Relaxed structures from a DFT study of CHC(O)CF(O)O adsorbed on Cu(111)

They can include metastable forms and reference structures, such as a clean host or a free molecule. Learned potentials proposed many of the starting structures, and made any amorphous part.

A slab (C3Cu64FHO3), relaxed in rev-vdW-DF2 with the first 32 atoms held:
72
Lattice="10.2041 0 0 -5.102 8.837 0 0 0 22.5" pbc="T T F"
Cu 1.276 0.736 6
Cu 3.826 0.736 6
Cu 6.378 0.736 6
Cu 8.929 0.736 6
Cu 0 2.946 6
Cu 2.551 2.946 6
Cu 5.102 2.946 6
Cu 7.653 2.946 6
Cu -1.276 5.155 6
Cu 1.275 5.155 6
Cu 3.826 5.155 6
Cu 6.378 5.155 6
Cu -2.551 7.364 6
Cu 0 7.364 6
Cu 2.551 7.364 6
Cu 5.102 7.364 6
Cu 0 0 8.083
Cu 2.551 0 8.083
Cu 5.102 0 8.083
Cu 7.653 0 8.083
Cu -1.276 2.209 8.083
Cu 1.275 2.209 8.083
Cu 3.826 2.209 8.083
Cu 6.378 2.209 8.083
Cu -2.551 4.418 8.083
Cu 0 4.418 8.083
Cu 2.551 4.418 8.083
Cu 5.102 4.418 8.083
Cu -3.827 6.628 8.083
Cu -1.276 6.628 8.083
Cu 1.276 6.628 8.083
Cu 3.826 6.628 8.083
Cu -0.029 1.482 10.13
Cu 1.254 3.691 10.138
Cu 3.808 3.687 10.145
Cu 6.365 3.693 10.141
Cu 5.093 5.904 10.143
Cu -1.319 8.125 10.122
Cu 1.295 8.114 10.105
Cu 2.548 1.463 10.171
Cu 5.076 1.472 10.164
Cu 7.619 1.484 10.159
Cu -1.29 3.724 10.187
Cu -2.529 5.9 10.22
Cu -0.022 5.893 10.159
Cu 2.52 5.905 10.187
Cu -3.84 8.095 10.159
Cu 3.778 8.092 10.191
Cu 0.018 7.452 11.998
Cu 8.894 0.745 12.201
Cu 1.223 0.762 12.197
Cu 6.367 0.783 12.236
Cu -0.038 2.904 12.19
Cu 2.536 2.947 12.177
Cu 5.089 2.992 12.196
Cu 7.627 2.96 12.197
Cu 1.308 5.1 12.195
Cu 3.843 5.149 12.2
Cu 6.351 5.149 12.195
Cu 5.053 7.372 12.2
Cu -2.663 7.416 12.253
Cu 3.777 0.839 12.377
Cu 2.538 7.349 12.402
Cu -1.308 5.142 12.468
C -0.178 8.739 13.679
O 0.263 5.152 13.835
O -1.705 6.9 13.908
C -0.503 7.411 14.049
O 1.874 6.767 14.14
H 5.838 0.262 14.202
C 0.621 6.372 14.454
F 0.531 6.178 15.829

A slab (C3Cu64FHO3), relaxed in rev-vdW-DF2 with the first 32 atoms held:
72
Lattice="10.2041 0 0 -5.102 8.837 0 0 0 22.5" pbc="T T F"
Cu 1.276 0.736 6
Cu 3.826 0.736 6
Cu 6.378 0.736 6
Cu 8.929 0.736 6
Cu 0 2.946 6
Cu 2.551 2.946 6
Cu 5.102 2.946 6
Cu 7.653 2.946 6
Cu -1.276 5.155 6
Cu 1.275 5.155 6
Cu 3.826 5.155 6
Cu 6.378 5.155 6
Cu -2.551 7.364 6
Cu 0 7.364 6
Cu 2.551 7.364 6
Cu 5.102 7.364 6
Cu 0 0 8.083
Cu 2.551 0 8.083
Cu 5.102 0 8.083
Cu 7.653 0 8.083
Cu -1.276 2.209 8.083
Cu 1.275 2.209 8.083
Cu 3.826 2.209 8.083
Cu 6.378 2.209 8.083
Cu -2.551 4.418 8.083
Cu 0 4.418 8.083
Cu 2.551 4.418 8.083
Cu 5.102 4.418 8.083
Cu -3.827 6.628 8.083
Cu -1.276 6.628 8.083
Cu 1.276 6.628 8.083
Cu 3.826 6.628 8.083
Cu 2.53 1.459 10.122
Cu 7.637 1.489 10.142
Cu 1.235 3.709 10.121
Cu 3.813 3.695 10.142
Cu -2.566 5.906 10.132
Cu 1.254 8.108 10.138
Cu 3.814 8.107 10.144
Cu -0.005 1.493 10.174
Cu 5.069 1.489 10.174
Cu -1.276 3.684 10.166
Cu 6.343 3.689 10.166
Cu -0.004 5.898 10.175
Cu 2.531 5.883 10.175
Cu 5.071 5.896 10.165
Cu -3.847 8.128 10.162
Cu -1.297 8.134 10.18
Cu 2.444 2.914 12.024
Cu 6.376 0.731 12.183
Cu 8.872 0.725 12.179
Cu 7.637 2.96 12.195
Cu -1.306 5.174 12.207
Cu 6.393 5.188 12.201
Cu -2.573 7.369 12.206
Cu -0.02 7.383 12.214
Cu 2.527 7.39 12.188
Cu 5.082 7.372 12.192
Cu 1.239 0.701 12.309
Cu 3.793 0.713 12.3
Cu -0.058 2.963 12.338
Cu 5.158 2.992 12.251
Cu 1.207 5.194 12.289
Cu 3.875 5.21 12.258
O 2.692 4.306 13.604
O 3.889 2.329 13.659
C 0.802 1.928 13.805
H -0.027 1.453 14.361
C 3.056 3.192 14.37
C 1.749 2.426 14.824
F 3.733 3.63 15.474
O 1.553 2.264 16.015

A slab (C3Cu64FHO3), relaxed in rev-vdW-DF2 with the first 32 atoms held:
72
Lattice="10.2041 0 0 -5.102 8.837 0 0 0 22.5" pbc="T T F"
Cu 1.276 0.736 6
Cu 3.826 0.736 6
Cu 6.378 0.736 6
Cu 8.929 0.736 6
Cu 0 2.946 6
Cu 2.551 2.946 6
Cu 5.102 2.946 6
Cu 7.653 2.946 6
Cu -1.276 5.155 6
Cu 1.275 5.155 6
Cu 3.826 5.155 6
Cu 6.378 5.155 6
Cu -2.551 7.364 6
Cu 0 7.364 6
Cu 2.551 7.364 6
Cu 5.102 7.364 6
Cu 0 0 8.083
Cu 2.551 0 8.083
Cu 5.102 0 8.083
Cu 7.653 0 8.083
Cu -1.276 2.209 8.083
Cu 1.275 2.209 8.083
Cu 3.826 2.209 8.083
Cu 6.378 2.209 8.083
Cu -2.551 4.418 8.083
Cu 0 4.418 8.083
Cu 2.551 4.418 8.083
Cu 5.102 4.418 8.083
Cu -3.827 6.628 8.083
Cu -1.276 6.628 8.083
Cu 1.276 6.628 8.083
Cu 3.826 6.628 8.083
Cu 2.53 1.487 10.148
Cu 7.624 1.452 10.115
Cu -1.276 3.707 10.127
Cu 6.36 3.696 10.149
Cu 2.528 5.905 10.124
Cu -3.847 8.121 10.145
Cu -1.295 8.121 10.146
Cu 1.243 8.121 10.146
Cu -0.047 1.487 10.195
Cu 5.101 1.496 10.199
Cu 1.246 3.685 10.161
Cu 3.834 3.681 10.175
Cu -2.573 5.894 10.182
Cu -0.04 5.902 10.164
Cu 5.098 5.899 10.16
Cu 3.804 8.125 10.154
Cu 7.686 2.858 12.029
Cu 1.261 0.755 12.215
Cu 3.799 0.759 12.211
Cu 2.545 2.963 12.212
Cu 1.266 5.18 12.184
Cu 3.771 5.19 12.18
Cu 2.518 7.343 12.169
Cu -2.577 7.416 12.205
Cu -0.039 7.385 12.187
Cu 5.081 7.398 12.191
Cu 6.328 0.722 12.309
Cu 0.038 2.959 12.268
Cu 5.09 2.955 12.321
Cu -1.282 5.232 12.276
Cu 6.327 5.242 12.263
Cu 8.921 0.732 12.352
O -1.593 3.786 13.629
O 6.296 3.874 13.733
C 7.582 0.966 13.818
H 7.595 0.009 14.371
C 7.471 3.555 14.401
C 7.466 2.032 14.839
F 7.545 4.339 15.522
O 7.361 1.766 16.023

A slab (C3Cu64FHO3), relaxed in rev-vdW-DF2 with the first 32 atoms held:
72
Lattice="10.2041 0 0 -5.102 8.837 0 0 0 22.5" pbc="T T F"
Cu 1.276 0.736 6
Cu 3.826 0.736 6
Cu 6.378 0.736 6
Cu 8.929 0.736 6
Cu 0 2.946 6
Cu 2.551 2.946 6
Cu 5.102 2.946 6
Cu 7.653 2.946 6
Cu -1.276 5.155 6
Cu 1.275 5.155 6
Cu 3.826 5.155 6
Cu 6.378 5.155 6
Cu -2.551 7.364 6
Cu 0 7.364 6
Cu 2.551 7.364 6
Cu 5.102 7.364 6
Cu 0 0 8.083
Cu 2.551 0 8.083
Cu 5.102 0 8.083
Cu 7.653 0 8.083
Cu -1.276 2.209 8.083
Cu 1.275 2.209 8.083
Cu 3.826 2.209 8.083
Cu 6.378 2.209 8.083
Cu -2.551 4.418 8.083
Cu 0 4.418 8.083
Cu 2.551 4.418 8.083
Cu 5.102 4.418 8.083
Cu -3.827 6.628 8.083
Cu -1.276 6.628 8.083
Cu 1.276 6.628 8.083
Cu 3.826 6.628 8.083
Cu -0.028 1.486 10.141
Cu 2.534 1.484 10.144
Cu -1.294 3.692 10.139
Cu 6.353 3.687 10.142
Cu -2.574 5.903 10.143
Cu -3.857 8.112 10.131
Cu 5.088 1.468 10.158
Cu 7.626 1.474 10.155
Cu 1.245 3.711 10.15
Cu 3.791 3.709 10.153
Cu -0.015 5.909 10.182
Cu 2.518 5.917 10.175
Cu 5.066 5.896 10.152
Cu -1.286 8.105 10.151
Cu 1.256 8.097 10.199
Cu 3.787 8.115 10.162
Cu 1.244 0.748 12.199
Cu 3.772 0.76 12.221
Cu 6.324 0.825 12.218
Cu 8.948 0.778 12.199
Cu 2.503 2.926 12.189
Cu -0.04 2.954 12.195
Cu 5.061 2.977 12.181
Cu 7.625 2.979 12.192
Cu -1.34 5.134 12.194
Cu 6.346 5.156 12.204
Cu -0.131 7.338 12.225
Cu -2.63 7.364 12.18
Cu 5.114 7.386 12.195
Cu 1.21 5.121 12.308
Cu 3.817 5.181 12.258
Cu 2.618 7.324 12.315
C 2.401 5.806 13.72
O 2.003 8.653 13.702
O -0.095 7.741 14.084
H 3.067 5.037 14.18
C 1.141 7.949 14.57
C 1.853 6.57 14.884
F 1.068 8.668 15.741
O 1.938 6.148 16.018

A slab (C3Cu64FHO3), relaxed in rev-vdW-DF2 with the first 32 atoms held:
72
Lattice="10.2041 0 0 -5.102 8.837 0 0 0 22.5" pbc="T T F"
Cu 1.276 0.736 6
Cu 3.826 0.736 6
Cu 6.378 0.736 6
Cu 8.929 0.736 6
Cu 0 2.946 6
Cu 2.551 2.946 6
Cu 5.102 2.946 6
Cu 7.653 2.946 6
Cu -1.276 5.155 6
Cu 1.275 5.155 6
Cu 3.826 5.155 6
Cu 6.378 5.155 6
Cu -2.551 7.364 6
Cu 0 7.364 6
Cu 2.551 7.364 6
Cu 5.102 7.364 6
Cu 0 0 8.083
Cu 2.551 0 8.083
Cu 5.102 0 8.083
Cu 7.653 0 8.083
Cu -1.276 2.209 8.083
Cu 1.275 2.209 8.083
Cu 3.826 2.209 8.083
Cu 6.378 2.209 8.083
Cu -2.551 4.418 8.083
Cu 0 4.418 8.083
Cu 2.551 4.418 8.083
Cu 5.102 4.418 8.083
Cu -3.827 6.628 8.083
Cu -1.276 6.628 8.083
Cu 1.276 6.628 8.083
Cu 3.826 6.628 8.083
Cu 2.537 1.488 10.143
Cu 7.626 1.5 10.144
Cu -3.848 8.111 10.144
Cu -1.293 8.112 10.137
Cu 1.254 8.114 10.125
Cu 3.803 8.114 10.13
Cu -0.024 1.497 10.153
Cu 5.079 1.513 10.168
Cu -1.307 3.703 10.167
Cu 1.252 3.695 10.155
Cu 3.819 3.697 10.155
Cu 6.367 3.701 10.192
Cu -2.59 5.901 10.188
Cu -0.041 5.9 10.155
Cu 2.552 5.894 10.152
Cu 5.099 5.891 10.173
Cu 6.34 0.717 12.185
Cu 8.918 0.711 12.182
Cu 1.249 0.768 12.212
Cu 3.797 0.758 12.203
Cu 2.51 2.944 12.19
Cu 7.655 2.857 12.2
Cu -0.007 2.965 12.228
Cu -1.232 5.216 12.224
Cu 1.267 5.181 12.185
Cu -0.012 7.409 12.188
Cu 2.513 7.387 12.195
Cu 5.062 7.435 12.191
Cu -2.576 7.461 12.184
Cu 5.064 2.921 12.295
Cu 3.793 5.207 12.264
Cu 6.277 5.276 12.343
C 5.062 4.304 13.702
O -2.466 5.3 13.733
O 7.955 3.016 14.07
H 4.07 4.532 14.166
C 7.537 4.191 14.573
C 5.982 4.139 14.875
F -2.014 4.449 15.758
O 5.559 3.966 15.997
